Relaxed point defects in ZrPt3 (Pm-3m)

Each is one defect in a periodic cell, named by the atoms that it adds and removes. Nearby atoms may have rearranged, and its site needn't be the most stable one. Unless it was free, the lattice is the bulk crystal's, which may come from another functional.

One interstitial H atom (HPt24Zr8), relaxed in r2SCAN with the lattice free:
33
Lattice="8.0655 -0.006 -0.006 -0.006 8.0655 -0.006 8.0535 8.0535 8.0535" pbc="T T T"
Zr 8.052 -0.004 -0.005
Pt 10.007 4.103 1.949
Pt 4.093 1.957 1.955
Pt 8.036 2.012 2.01
Pt 6.023 4.026 2
Pt 4.01 6.039 2
Pt 8.029 6.05 1.999
Pt 6.034 8.044 1.999
Pt 10.061 8.046 2.004
H 10.812 2.756 2.754
Zr 8.02 4.028 4.026
Zr 12.104 4.048 4.046
Pt 6.017 6.032 4.014
Pt 10.052 6.033 4.018
Zr 8.024 8.04 4.011
Zr 12.077 8.03 4.02
Pt 6.017 10.068 4.018
Pt 10.001 10.017 4.095
Pt 8.034 6.035 6.033
Pt 12.066 6.026 6.025
Pt 10.051 8.038 6.042
Pt 14.084 8.043 6.027
Pt 8.023 10.067 6.042
Pt 12.069 10.062 6.025
Pt 10.046 12.085 6.025
Pt 14.076 12.076 6.019
Zr 12.062 8.034 8.032
Pt 10.055 10.071 8.038
Pt 14.094 10.061 8.031
Zr 12.071 12.087 8.022
Zr 16.084 12.072 8.026
Pt 10.045 14.11 8.031
Pt 14.078 14.094 8.036
